Relaxed structures from a DFT study of Co(acac)3 adsorbed on Si-terminated CoSi2(111)

They can include metastable forms and reference structures, such as a clean host or a free molecule. Learned potentials proposed many of the starting structures, and made any amorphous part.

A slab (C15Co49H21O6Si96), relaxed in rev-vdW-DF2 with the first 72 atoms held:
187
Lattice="13.1029 0 0 -6.5515 11.3475 0 0 0 32.5" pbc="T T F"
Si 4.368 0 6
Si 10.919 0 6
Si 1.092 1.891 6
Si 7.643 1.891 6
Si -2.184 3.783 6
Si 4.368 3.783 6
Si 1.092 5.674 6
Si 7.643 5.674 6
Si -2.184 7.565 6
Si 4.368 7.565 6
Si -5.46 9.456 6
Si 1.092 9.456 6
Co 2.184 0 6.772
Co 8.735 0 6.772
Co -1.092 1.891 6.772
Co 5.46 1.891 6.772
Co 2.184 3.783 6.772
Co 8.735 3.783 6.772
Co -1.092 5.674 6.772
Co 5.459 5.674 6.772
Co -4.368 7.565 6.772
Co 2.184 7.565 6.772
Co -1.092 9.456 6.772
Co 5.459 9.456 6.772
Si 0 0 7.544
Si 6.551 0 7.544
Si 3.276 1.891 7.544
Si 9.827 1.891 7.544
Si 0 3.783 7.544
Si 6.551 3.783 7.544
Si -3.276 5.674 7.544
Si 3.276 5.674 7.544
Si 0 7.565 7.544
Si 6.551 7.565 7.544
Si -3.276 9.456 7.544
Si 3.276 9.456 7.544
Si 2.184 0 9.088
Si 8.735 0 9.088
Si -1.092 1.891 9.088
Si 5.46 1.891 9.088
Si 2.184 3.783 9.088
Si 8.735 3.783 9.088
Si -1.092 5.674 9.088
Si 5.459 5.674 9.088
Si -4.368 7.565 9.088
Si 2.184 7.565 9.088
Si -1.092 9.456 9.088
Si 5.459 9.456 9.088
Co 0 0 9.861
Co 6.551 0 9.861
Co 3.276 1.891 9.861
Co 9.827 1.891 9.861
Co 0 3.783 9.861
Co 6.551 3.783 9.861
Co -3.276 5.674 9.861
Co 3.276 5.674 9.861
Co 0 7.565 9.861
Co 6.551 7.565 9.861
Co -3.276 9.456 9.861
Co 3.276 9.456 9.861
Si 4.368 0 10.633
Si 10.919 0 10.633
Si 1.092 1.891 10.633
Si 7.643 1.891 10.633
Si -2.184 3.783 10.633
Si 4.368 3.783 10.633
Si 1.092 5.674 10.633
Si 7.643 5.674 10.633
Si -2.184 7.565 10.633
Si 4.368 7.565 10.633
Si -5.46 9.456 10.633
Si 1.092 9.456 10.633
Si 3.274 1.886 12.186
Si 9.825 1.886 12.186
Si -0.002 3.777 12.186
Si 6.55 3.778 12.186
Si 3.274 5.67 12.186
Si 9.824 5.669 12.186
Si -0.003 7.561 12.186
Si 6.549 7.561 12.186
Si -3.278 9.452 12.186
Si 3.274 9.453 12.186
Si -0.002 11.344 12.186
Si 6.549 11.343 12.186
Co 1.091 1.886 12.938
Co 7.641 1.887 12.938
Co 4.366 3.779 12.938
Co 10.917 3.777 12.938
Co 1.09 5.67 12.937
Co 7.641 5.67 12.939
Co -2.187 7.561 12.938
Co 4.366 7.562 12.938
Co 1.089 9.453 12.938
Co 7.641 9.452 12.938
Co -2.186 11.342 12.939
Co 4.367 11.344 12.939
Si 5.458 1.888 13.722
Si 12.011 1.888 13.724
Si 2.182 3.779 13.72
Si 8.734 3.779 13.722
Si -1.094 5.67 13.72
Si 5.457 5.671 13.722
Si 2.182 7.562 13.72
Si 8.733 7.562 13.723
Si -1.094 9.451 13.723
Si 5.458 9.453 13.723
Si -4.369 11.343 13.723
Si 2.182 11.344 13.722
Si 10.921 0.003 15.256
Si 1.094 1.89 15.255
Si 7.644 1.891 15.254
Si -2.183 3.78 15.256
Si 4.369 3.784 15.256
Si 1.092 5.673 15.256
Si 7.641 5.674 15.255
Si -2.184 7.564 15.255
Si 4.367 7.566 15.255
Si -5.459 9.456 15.255
Si 1.09 9.456 15.256
Si -2.182 11.344 15.256
Co -1.089 1.892 16.026
Co 5.458 1.89 16.022
Co 2.187 3.781 16.02
Co 8.736 3.781 16.023
Co -1.094 5.668 16.02
Co 5.455 5.673 16.024
Co 2.181 7.566 16.02
Co 8.732 7.564 16.025
Co -1.092 9.45 16.025
Co 5.461 9.456 16.024
Co -4.367 11.343 16.025
Co 2.183 11.345 16.022
Si 0 0 16.714
Si 6.548 0 16.706
Si 3.272 1.884 16.706
Si 9.826 1.886 16.709
Si 0.011 3.784 16.716
Si 6.553 3.781 16.705
Si 3.265 5.68 16.717
Si 9.824 5.676 16.704
Si -0.003 7.55 16.718
Si 6.548 7.562 16.713
Si -3.275 9.451 16.714
Si 3.28 9.453 16.704
H 1.262 9.227 18.848
H 4.11 3.786 18.867
H -2.008 4.123 18.895
H -1.561 2.756 19.927
C -2.046 3.744 19.93
C 4.474 3.939 19.896
H 5.089 4.852 19.886
H -0.117 9.524 19.916
C 0.982 9.461 19.888
H 5.092 3.079 20.184
H 10.007 3.643 20.23
H 1.417 10.43 20.162
O 0.92 7.21 20.549
O -0.03 4.754 20.584
O 2.575 5.152 20.553
C 3.299 4.13 20.817
C -1.283 4.679 20.829
C 1.446 8.351 20.792
Co 1.168 5.718 21.68
C -1.967 5.383 21.832
C 2.388 8.625 21.795
H 3.768 2.375 21.941
C 3.081 3.214 21.857
H 10.059 5.242 21.903
H 2.774 9.641 21.86
C -1.361 6.252 22.749
C 2.87 7.682 22.713
C 2.033 3.297 22.783
O 1.167 4.235 22.845
O -0.109 6.495 22.829
O 2.486 6.467 22.801
H 4.828 7.458 23.545
H -3.268 6.767 23.648
H 4.199 9.132 23.632
H 0.875 1.745 23.692
H -2.036 8.068 23.659
C 3.93 8.073 23.711
H 2.64 1.456 23.759
C 1.858 2.221 23.824
C -2.2 6.985 23.764
H 3.573 7.858 24.728
H 1.868 2.675 24.825
H -1.877 6.704 24.777

A slab (C15Co49H21O6Si96), relaxed in rev-vdW-DF2 with the first 72 atoms held:
187
Lattice="13.1029 0 0 -6.5515 11.3475 0 0 0 32.5" pbc="T T F"
Si 4.368 0 6
Si 10.919 0 6
Si 1.092 1.891 6
Si 7.643 1.891 6
Si -2.184 3.783 6
Si 4.368 3.783 6
Si 1.092 5.674 6
Si 7.643 5.674 6
Si -2.184 7.565 6
Si 4.368 7.565 6
Si -5.46 9.456 6
Si 1.092 9.456 6
Co 2.184 0 6.772
Co 8.735 0 6.772
Co -1.092 1.891 6.772
Co 5.46 1.891 6.772
Co 2.184 3.783 6.772
Co 8.735 3.783 6.772
Co -1.092 5.674 6.772
Co 5.459 5.674 6.772
Co -4.368 7.565 6.772
Co 2.184 7.565 6.772
Co -1.092 9.456 6.772
Co 5.459 9.456 6.772
Si 0 0 7.544
Si 6.551 0 7.544
Si 3.276 1.891 7.544
Si 9.827 1.891 7.544
Si 0 3.783 7.544
Si 6.551 3.783 7.544
Si -3.276 5.674 7.544
Si 3.276 5.674 7.544
Si 0 7.565 7.544
Si 6.551 7.565 7.544
Si -3.276 9.456 7.544
Si 3.276 9.456 7.544
Si 2.184 0 9.088
Si 8.735 0 9.088
Si -1.092 1.891 9.088
Si 5.46 1.891 9.088
Si 2.184 3.783 9.088
Si 8.735 3.783 9.088
Si -1.092 5.674 9.088
Si 5.459 5.674 9.088
Si -4.368 7.565 9.088
Si 2.184 7.565 9.088
Si -1.092 9.456 9.088
Si 5.459 9.456 9.088
Co 0 0 9.861
Co 6.551 0 9.861
Co 3.276 1.891 9.861
Co 9.827 1.891 9.861
Co 0 3.783 9.861
Co 6.551 3.783 9.861
Co -3.276 5.674 9.861
Co 3.276 5.674 9.861
Co 0 7.565 9.861
Co 6.551 7.565 9.861
Co -3.276 9.456 9.861
Co 3.276 9.456 9.861
Si 4.368 0 10.633
Si 10.919 0 10.633
Si 1.092 1.891 10.633
Si 7.643 1.891 10.633
Si -2.184 3.783 10.633
Si 4.368 3.783 10.633
Si 1.092 5.674 10.633
Si 7.643 5.674 10.633
Si -2.184 7.565 10.633
Si 4.368 7.565 10.633
Si -5.46 9.456 10.633
Si 1.092 9.456 10.633
Si 3.273 1.887 12.186
Si 9.825 1.886 12.186
Si -0.003 3.778 12.186
Si 6.548 3.777 12.186
Si 3.273 5.669 12.186
Si 9.824 5.669 12.186
Si -0.002 7.561 12.186
Si 6.548 7.561 12.185
Si -3.278 9.451 12.186
Si 3.274 9.451 12.186
Si -0.002 11.341 12.186
Si 6.549 11.343 12.186
Co 1.088 1.888 12.938
Co 7.641 1.885 12.937
Co 4.365 3.778 12.94
Co 10.917 3.778 12.938
Co 1.089 5.669 12.938
Co 7.639 5.67 12.937
Co -2.185 7.561 12.938
Co 4.365 7.559 12.939
Co 1.091 9.452 12.939
Co 7.641 9.452 12.937
Co -2.186 11.343 12.938
Co 4.365 11.343 12.939
Si 5.457 1.887 13.721
Si 12.007 1.887 13.724
Si 2.181 3.779 13.723
Si 8.732 3.778 13.715
Si -1.094 5.67 13.723
Si 5.457 5.669 13.725
Si 2.181 7.561 13.722
Si 8.733 7.561 13.72
Si -1.093 9.453 13.722
Si 5.457 9.452 13.721
Si -4.37 11.344 13.72
Si 2.182 11.344 13.724
Si 10.919 -0.001 15.258
Si 1.087 1.891 15.255
Si 7.643 1.888 15.256
Si 4.367 3.781 15.257
Si 10.918 3.778 15.256
Si 1.09 5.673 15.256
Si 7.638 5.673 15.253
Si -2.182 7.567 15.254
Si 4.368 7.561 15.256
Si 1.093 9.456 15.256
Si 7.642 9.454 15.252
Si -2.183 11.345 15.256
Co 5.457 1.885 16.022
Co 12.004 1.888 16.028
Co 2.179 3.78 16.024
Co 8.731 3.78 16.01
Co -1.093 5.672 16.025
Co 5.458 5.669 16.03
Co 2.181 7.56 16.023
Co 8.732 7.562 16.021
Co -1.091 9.456 16.023
Co 5.458 9.451 16.021
Co -4.368 11.345 16.019
Co 2.187 11.346 16.028
Si 3.27 1.893 16.701
Si 9.814 1.895 16.732
Si -0.005 3.778 16.715
Si 6.55 3.772 16.711
Si 3.272 5.669 16.713
Si 9.826 5.672 16.684
Si -0.002 7.564 16.714
Si 6.55 7.562 16.715
Si 3.271 9.448 16.705
Si -3.279 9.451 16.703
Si -6.549 11.342 16.698
Si 0.008 11.346 16.718
H 4.503 0.37 18.898
H 4.166 10.793 19.148
H 7.967 4.886 19.413
H 11.862 0.778 19.473
H 10.704 2.812 19.57
H 9.747 4.948 19.582
H -1.838 10.189 19.765
C 11.067 0.162 19.91
C -2.204 11.221 19.87
C 9.858 2.369 20.095
C 8.812 4.668 20.085
H -3.277 11.214 20.099
C 9.908 0.993 20.387
C 8.794 3.213 20.468
O 6.414 0.574 20.73
H 4.913 10.917 20.748
C 5.15 0.585 20.925
O 9.025 0.344 21.044
H 8.68 5.28 20.989
O 7.767 2.855 21.137
H 3.403 1.148 22.02
C 4.49 1.194 22.003
Co 7.648 1.192 22.016
O 0.808 10.893 22.883
C 5.135 1.876 23.041
O 8.986 1.847 23.175
O 6.401 1.987 23.184
H 1.348 8.384 23.564
C 1.502 10.493 23.878
H 3.25 2.427 23.966
C 9.471 1.165 24.141
C 4.328 2.56 24.115
H 4.564 3.634 24.117
H 11.347 2.193 24.227
C 1.145 9.111 24.365
C 2.523 11.219 24.509
H 0.068 9.064 24.58
C 10.553 1.872 24.916
H 4.614 2.161 25.099
H 1.711 8.831 25.26
H 10.135 2.781 25.374
H 3.03 10.754 25.353
H 10.981 1.236 25.699

A slab (C15Co49H21O6Si96), relaxed in rev-vdW-DF2 with the first 72 atoms held:
187
Lattice="13.1029 0 0 -6.5515 11.3475 0 0 0 32.5" pbc="T T F"
Si 4.368 0 6
Si 10.919 0 6
Si 1.092 1.891 6
Si 7.643 1.891 6
Si -2.184 3.783 6
Si 4.368 3.783 6
Si 1.092 5.674 6
Si 7.643 5.674 6
Si -2.184 7.565 6
Si 4.368 7.565 6
Si -5.46 9.456 6
Si 1.092 9.456 6
Co 2.184 0 6.772
Co 8.735 0 6.772
Co -1.092 1.891 6.772
Co 5.46 1.891 6.772
Co 2.184 3.783 6.772
Co 8.735 3.783 6.772
Co -1.092 5.674 6.772
Co 5.459 5.674 6.772
Co -4.368 7.565 6.772
Co 2.184 7.565 6.772
Co -1.092 9.456 6.772
Co 5.459 9.456 6.772
Si 0 0 7.544
Si 6.551 0 7.544
Si 3.276 1.891 7.544
Si 9.827 1.891 7.544
Si 0 3.783 7.544
Si 6.551 3.783 7.544
Si -3.276 5.674 7.544
Si 3.276 5.674 7.544
Si 0 7.565 7.544
Si 6.551 7.565 7.544
Si -3.276 9.456 7.544
Si 3.276 9.456 7.544
Si 2.184 0 9.088
Si 8.735 0 9.088
Si -1.092 1.891 9.088
Si 5.46 1.891 9.088
Si 2.184 3.783 9.088
Si 8.735 3.783 9.088
Si -1.092 5.674 9.088
Si 5.459 5.674 9.088
Si -4.368 7.565 9.088
Si 2.184 7.565 9.088
Si -1.092 9.456 9.088
Si 5.459 9.456 9.088
Co 0 0 9.861
Co 6.551 0 9.861
Co 3.276 1.891 9.861
Co 9.827 1.891 9.861
Co 0 3.783 9.861
Co 6.551 3.783 9.861
Co -3.276 5.674 9.861
Co 3.276 5.674 9.861
Co 0 7.565 9.861
Co 6.551 7.565 9.861
Co -3.276 9.456 9.861
Co 3.276 9.456 9.861
Si 4.368 0 10.633
Si 10.919 0 10.633
Si 1.092 1.891 10.633
Si 7.643 1.891 10.633
Si -2.184 3.783 10.633
Si 4.368 3.783 10.633
Si 1.092 5.674 10.633
Si 7.643 5.674 10.633
Si -2.184 7.565 10.633
Si 4.368 7.565 10.633
Si -5.46 9.456 10.633
Si 1.092 9.456 10.633
Si 3.273 1.886 12.186
Si 9.824 1.885 12.186
Si -0.002 3.776 12.186
Si 6.548 3.776 12.186
Si 3.273 5.668 12.186
Si 9.825 5.667 12.186
Si -0.003 7.56 12.186
Si 6.548 7.559 12.186
Si -3.28 9.451 12.186
Si 3.273 9.451 12.186
Si -0.003 11.343 12.186
Si 6.548 11.342 12.186
Co 1.089 1.885 12.939
Co 7.641 1.886 12.938
Co 4.365 3.777 12.937
Co 10.917 3.776 12.937
Co 1.09 5.668 12.938
Co 7.64 5.668 12.938
Co -2.187 7.559 12.937
Co 4.364 7.56 12.938
Co 1.089 9.452 12.938
Co 7.639 9.451 12.938
Co -2.187 11.342 12.938
Co 4.365 11.342 12.938
Si 5.457 1.886 13.722
Si 12.009 1.886 13.723
Si 2.181 3.777 13.722
Si 8.734 3.778 13.722
Si -1.094 5.669 13.72
Si 5.457 5.669 13.721
Si 2.18 7.561 13.722
Si 8.732 7.559 13.72
Si -1.095 9.451 13.72
Si 5.456 9.451 13.723
Si -4.37 11.341 13.723
Si 2.182 11.343 13.723
Si 1.092 1.885 15.255
Si 7.644 1.89 15.255
Si 4.366 3.779 15.253
Si 10.919 3.779 15.254
Si 1.092 5.673 15.255
Si 7.643 5.669 15.255
Si -2.186 7.562 15.255
Si 4.363 7.563 15.255
Si 1.09 9.455 15.255
Si 7.641 9.452 15.255
Si -2.187 11.345 15.256
Si 4.366 11.345 15.255
Co 5.457 1.885 16.022
Co 12.01 1.884 16.024
Co 2.181 3.779 16.022
Co 8.737 3.781 16.023
Co -1.09 5.67 16.019
Co 5.458 5.67 16.022
Co 2.177 7.562 16.023
Co 8.731 7.556 16.02
Co -1.097 9.455 16.02
Co 5.455 9.452 16.025
Co -4.369 11.338 16.024
Co 2.184 11.345 16.025
Si 3.271 1.888 16.707
Si 9.826 1.889 16.713
Si -0.006 3.773 16.704
Si 6.548 3.774 16.703
Si -3.267 5.673 16.717
Si 3.276 5.67 16.704
Si -0.013 7.568 16.715
Si 6.546 7.565 16.706
Si -3.281 9.439 16.715
Si 3.27 9.451 16.713
Si 0.003 11.342 16.705
Si 6.55 11.34 16.713
H 0.819 5.612 18.841
H 7.707 5.885 18.861
H -1.979 11.084 18.882
H 8.293 4.495 19.786
H 1.697 6.804 19.812
H -3.482 11.244 19.805
C 7.743 5.444 19.87
C 1.161 5.845 19.863
C -2.386 11.25 19.894
H 4.507 0.883 20.248
H 1.844 5.052 20.193
H 6.716 5.252 20.206
O -3.382 6.522 20.529
O -0.781 6.987 20.524
O -2.482 8.999 20.557
C -0.033 5.978 20.769
C 8.477 6.378 20.793
C -1.939 10.133 20.797
Co -2.21 7.487 21.655
H 0.459 4.194 21.839
C -0.246 5.021 21.773
C 7.778 7.012 21.831
C -0.986 10.392 21.794
H 5.964 0.056 21.858
H 6.711 6.812 21.916
C -1.306 5.051 22.689
C -0.515 9.444 22.711
O -2.187 5.972 22.778
C 8.354 7.893 22.756
O -3.511 8.201 22.818
O -0.913 8.233 22.801
H 10.659 3.441 23.521
H -0.674 3.187 23.605
H 1.42 9.169 23.581
H 0.857 10.87 23.605
C -1.474 3.932 23.686
H 6.441 8.272 23.709
H -5.521 9.653 23.699
C 0.546 9.824 23.712
C 7.494 8.561 23.799
H -1.488 4.348 24.703
H 0.165 9.657 24.73
H 7.863 8.295 24.8

A slab (C15Co49H21O6Si96), relaxed in rev-vdW-DF2 with the first 72 atoms held:
187
Lattice="13.1029 0 0 -6.5515 11.3475 0 0 0 32.5" pbc="T T F"
Si 4.368 0 6
Si 10.919 0 6
Si 1.092 1.891 6
Si 7.643 1.891 6
Si -2.184 3.783 6
Si 4.368 3.783 6
Si 1.092 5.674 6
Si 7.643 5.674 6
Si -2.184 7.565 6
Si 4.368 7.565 6
Si -5.46 9.456 6
Si 1.092 9.456 6
Co 2.184 0 6.772
Co 8.735 0 6.772
Co -1.092 1.891 6.772
Co 5.46 1.891 6.772
Co 2.184 3.783 6.772
Co 8.735 3.783 6.772
Co -1.092 5.674 6.772
Co 5.459 5.674 6.772
Co -4.368 7.565 6.772
Co 2.184 7.565 6.772
Co -1.092 9.456 6.772
Co 5.459 9.456 6.772
Si 0 0 7.544
Si 6.551 0 7.544
Si 3.276 1.891 7.544
Si 9.827 1.891 7.544
Si 0 3.783 7.544
Si 6.551 3.783 7.544
Si -3.276 5.674 7.544
Si 3.276 5.674 7.544
Si 0 7.565 7.544
Si 6.551 7.565 7.544
Si -3.276 9.456 7.544
Si 3.276 9.456 7.544
Si 2.184 0 9.088
Si 8.735 0 9.088
Si -1.092 1.891 9.088
Si 5.46 1.891 9.088
Si 2.184 3.783 9.088
Si 8.735 3.783 9.088
Si -1.092 5.674 9.088
Si 5.459 5.674 9.088
Si -4.368 7.565 9.088
Si 2.184 7.565 9.088
Si -1.092 9.456 9.088
Si 5.459 9.456 9.088
Co 0 0 9.861
Co 6.551 0 9.861
Co 3.276 1.891 9.861
Co 9.827 1.891 9.861
Co 0 3.783 9.861
Co 6.551 3.783 9.861
Co -3.276 5.674 9.861
Co 3.276 5.674 9.861
Co 0 7.565 9.861
Co 6.551 7.565 9.861
Co -3.276 9.456 9.861
Co 3.276 9.456 9.861
Si 4.368 0 10.633
Si 10.919 0 10.633
Si 1.092 1.891 10.633
Si 7.643 1.891 10.633
Si -2.184 3.783 10.633
Si 4.368 3.783 10.633
Si 1.092 5.674 10.633
Si 7.643 5.674 10.633
Si -2.184 7.565 10.633
Si 4.368 7.565 10.633
Si -5.46 9.456 10.633
Si 1.092 9.456 10.633
Si 3.273 1.886 12.186
Si 9.824 1.886 12.186
Si -0.003 3.777 12.186
Si 6.549 3.778 12.186
Si 3.273 5.67 12.186
Si 9.823 5.669 12.186
Si -0.004 7.561 12.186
Si 6.548 7.561 12.186
Si -3.279 9.452 12.186
Si 3.273 9.453 12.186
Si -0.003 11.343 12.186
Si 6.548 11.343 12.186
Co 1.089 1.886 12.938
Co 7.64 1.887 12.938
Co 4.365 3.779 12.938
Co 10.916 3.777 12.938
Co 1.089 5.669 12.937
Co 7.639 5.67 12.939
Co -2.188 7.561 12.938
Co 4.365 7.562 12.938
Co 1.088 9.452 12.938
Co 7.64 9.452 12.938
Co -2.187 11.342 12.939
Co 4.365 11.344 12.939
Si 5.457 1.888 13.722
Si 12.009 1.888 13.723
Si 2.181 3.779 13.72
Si 8.732 3.779 13.722
Si -1.095 5.67 13.72
Si 5.455 5.671 13.723
Si 2.181 7.561 13.72
Si 8.732 7.561 13.723
Si -1.095 9.451 13.722
Si 5.457 9.453 13.723
Si -4.37 11.343 13.723
Si 2.181 11.344 13.721
Si 10.919 0.002 15.255
Si 1.092 1.89 15.255
Si 7.642 1.891 15.254
Si 4.367 3.784 15.256
Si 10.918 3.78 15.256
Si 1.09 5.673 15.256
Si 7.638 5.673 15.256
Si -2.186 7.563 15.255
Si 4.365 7.565 15.255
Si 1.089 9.456 15.256
Si 7.642 9.456 15.255
Si -2.184 11.344 15.255
Co -1.091 1.892 16.025
Co 5.456 1.89 16.023
Co 2.185 3.781 16.02
Co 8.733 3.78 16.023
Co -1.096 5.668 16.019
Co 5.453 5.673 16.025
Co 2.179 7.566 16.02
Co 8.73 7.564 16.024
Co -1.094 9.45 16.024
Co 5.459 9.456 16.025
Co -4.369 11.342 16.024
Co 2.181 11.344 16.022
Si 6.546 -0.001 16.704
Si 13.101 -0.001 16.714
Si 3.27 1.884 16.704
Si 9.824 1.886 16.706
Si 0.009 3.784 16.716
Si 6.551 3.78 16.708
Si 3.263 5.679 16.716
Si 9.822 5.676 16.703
Si -0.005 7.55 16.717
Si 6.546 7.562 16.714
Si -3.277 9.451 16.713
Si 3.278 9.453 16.705
H 4.015 3.717 18.902
H -2.064 4.072 18.856
H 1.261 9.251 18.857
H -0.187 9.511 19.841
H 11.488 2.719 19.902
C -2.113 3.699 19.892
C 4.372 3.949 19.919
H 4.944 4.886 19.853
C 0.912 9.469 19.88
H 9.937 3.585 20.177
H 1.311 10.443 20.189
H 5.026 3.135 20.256
O 0.817 7.22 20.549
O -0.125 4.756 20.557
O 2.476 5.171 20.572
C 3.188 4.139 20.829
C -1.378 4.65 20.797
C 1.345 8.359 20.799
Co 1.047 5.723 21.678
C 2.944 3.206 21.848
C -2.082 5.333 21.8
C 2.267 8.63 21.821
H 3.621 2.359 21.929
H 9.947 5.167 21.864
H 2.656 9.644 21.893
C -1.501 6.216 22.72
C 2.727 7.687 22.75
C 1.886 3.286 22.764
O 1.03 4.232 22.832
O -0.255 6.486 22.807
O 2.34 6.471 22.828
H -3.423 6.673 23.621
H -2.243 8.021 23.599
H 2.45 1.412 23.704
H 0.692 1.755 23.663
C -2.364 6.935 23.726
H 4.64 7.428 23.673
H 4.065 9.125 23.673
C 1.691 2.198 23.789
C 3.759 8.078 23.777
H -2.023 6.687 24.742
H 1.727 2.635 24.797
H 3.35 7.914 24.785

A slab (C15Co49H21O6Si96), relaxed in rev-vdW-DF2 with the first 72 atoms held:
187
Lattice="13.1029 0 0 -6.5515 11.3475 0 0 0 32.5" pbc="T T F"
Si 4.368 0 6
Si 10.919 0 6
Si 1.092 1.891 6
Si 7.643 1.891 6
Si -2.184 3.783 6
Si 4.368 3.783 6
Si 1.092 5.674 6
Si 7.643 5.674 6
Si -2.184 7.565 6
Si 4.368 7.565 6
Si -5.46 9.456 6
Si 1.092 9.456 6
Co 2.184 0 6.772
Co 8.735 0 6.772
Co -1.092 1.891 6.772
Co 5.46 1.891 6.772
Co 2.184 3.783 6.772
Co 8.735 3.783 6.772
Co -1.092 5.674 6.772
Co 5.459 5.674 6.772
Co -4.368 7.565 6.772
Co 2.184 7.565 6.772
Co -1.092 9.456 6.772
Co 5.459 9.456 6.772
Si 0 0 7.544
Si 6.551 0 7.544
Si 3.276 1.891 7.544
Si 9.827 1.891 7.544
Si 0 3.783 7.544
Si 6.551 3.783 7.544
Si -3.276 5.674 7.544
Si 3.276 5.674 7.544
Si 0 7.565 7.544
Si 6.551 7.565 7.544
Si -3.276 9.456 7.544
Si 3.276 9.456 7.544
Si 2.184 0 9.088
Si 8.735 0 9.088
Si -1.092 1.891 9.088
Si 5.46 1.891 9.088
Si 2.184 3.783 9.088
Si 8.735 3.783 9.088
Si -1.092 5.674 9.088
Si 5.459 5.674 9.088
Si -4.368 7.565 9.088
Si 2.184 7.565 9.088
Si -1.092 9.456 9.088
Si 5.459 9.456 9.088
Co 0 0 9.861
Co 6.551 0 9.861
Co 3.276 1.891 9.861
Co 9.827 1.891 9.861
Co 0 3.783 9.861
Co 6.551 3.783 9.861
Co -3.276 5.674 9.861
Co 3.276 5.674 9.861
Co 0 7.565 9.861
Co 6.551 7.565 9.861
Co -3.276 9.456 9.861
Co 3.276 9.456 9.861
Si 4.368 0 10.633
Si 10.919 0 10.633
Si 1.092 1.891 10.633
Si 7.643 1.891 10.633
Si -2.184 3.783 10.633
Si 4.368 3.783 10.633
Si 1.092 5.674 10.633
Si 7.643 5.674 10.633
Si -2.184 7.565 10.633
Si 4.368 7.565 10.633
Si -5.46 9.456 10.633
Si 1.092 9.456 10.633
Si 6.556 -0.001 12.183
Si 13.095 0.002 12.189
Si 3.268 1.893 12.186
Si 9.828 1.889 12.18
Si -0.006 3.774 12.182
Si 6.541 3.776 12.186
Si 3.276 5.67 12.184
Si 9.83 5.652 12.19
Si 0.002 7.562 12.183
Si 6.547 7.556 12.181
Si -3.272 9.456 12.181
Si 3.281 9.466 12.188
Co 4.374 0.004 12.93
Co 1.085 1.891 12.945
Co 7.642 1.89 12.941
Co 4.356 3.78 12.947
Co 1.094 5.667 12.932
Co 7.636 5.664 12.931
Co -2.184 7.561 12.927
Co 4.366 7.562 12.933
Co 7.642 9.447 12.918
Co 1.094 9.455 12.935
Co 10.919 0.013 12.966
Co 10.924 3.762 12.979
Si 8.733 0.007 13.715
Si 5.451 1.895 13.72
Si 2.169 3.784 13.734
Si 8.734 3.776 13.712
Si -1.089 5.668 13.689
Si 5.453 5.668 13.724
Si 8.738 7.548 13.694
Si 2.185 7.568 13.71
Si -1.09 9.455 13.708
Si 5.458 9.454 13.703
Si -4.368 11.342 13.686
Si -1.084 1.888 13.778
Si 4.384 0.009 15.242
Si 1.104 5.695 15.245
Si 7.621 5.667 15.245
Si -2.181 7.577 15.24
Si 4.359 7.556 15.247
Si 7.66 9.409 15.21
Si 10.916 0.035 15.295
Si 1.109 1.9 15.261
Si 7.61 1.898 15.256
Si -2.147 3.736 15.323
Si 4.336 3.789 15.267
Si 1.093 9.476 15.25
Co 8.733 0.029 16.014
Co 5.438 1.906 16.028
Co 8.727 3.779 16
Co -1.082 5.688 15.966
Co 5.437 5.671 16.033
Co 8.738 7.544 15.997
Co 2.182 7.584 16.011
Co 5.456 9.438 15.997
Co -1.089 9.464 16.012
Co -4.35 11.33 15.972
Co 2.128 3.786 16.055
Co -1.003 1.862 16.183
Si -6.497 11.253 16.541
Si 9.833 5.657 16.641
Si 6.548 0.012 16.706
Si 3.26 1.891 16.699
Si 6.553 3.79 16.703
Si 3.248 5.676 16.715
Si -0.001 7.566 16.682
Si 6.558 7.556 16.706
Si -3.278 9.45 16.658
Si 3.273 9.467 16.68
Si 9.793 1.93 16.777
Si -0.04 3.868 16.866
C -0.987 2.033 18.265
O -0.605 3.444 18.478
C 10.653 1.809 18.588
H 10.463 0.725 18.704
H 12.77 0.06 18.886
H 0.962 1.299 18.943
C -0.109 1.119 19.114
H -3.796 7.519 19.066
H 7.974 2.881 19.48
O -2.066 5.695 19.472
H 2.744 6.759 19.535
H 1.98 8.375 19.643
H -2.769 8.884 19.624
H 8.33 1.154 19.689
C 10.038 2.489 19.726
C -1.816 6.937 19.677
C -0.529 7.478 19.842
C -3.019 7.826 19.778
C 0.636 6.702 19.927
H -0.432 8.561 19.913
C 8.605 2.161 20.034
O 0.658 5.419 19.964
C 1.983 7.357 20.053
H -0.321 1.263 20.183
Co -0.891 4.385 20.188
O 10.581 3.368 20.442
H -3.429 7.698 20.795
O 0.271 3.145 20.995
H 8.404 2.284 21.105
H 2.253 7.397 21.122
H 2.738 2.482 21.738
O -1.278 5.276 21.817
C 0.802 3.28 22.149
H 1.554 1.273 22.254
C 1.908 2.298 22.438
C -0.61 5.147 22.9
C 0.43 4.234 23.106
H 2.274 2.38 23.467
H -0.799 7.125 23.686
C -1.026 6.093 23.996
H 0.942 4.236 24.065
H -2.114 6.031 24.142
H -0.515 5.879 24.941
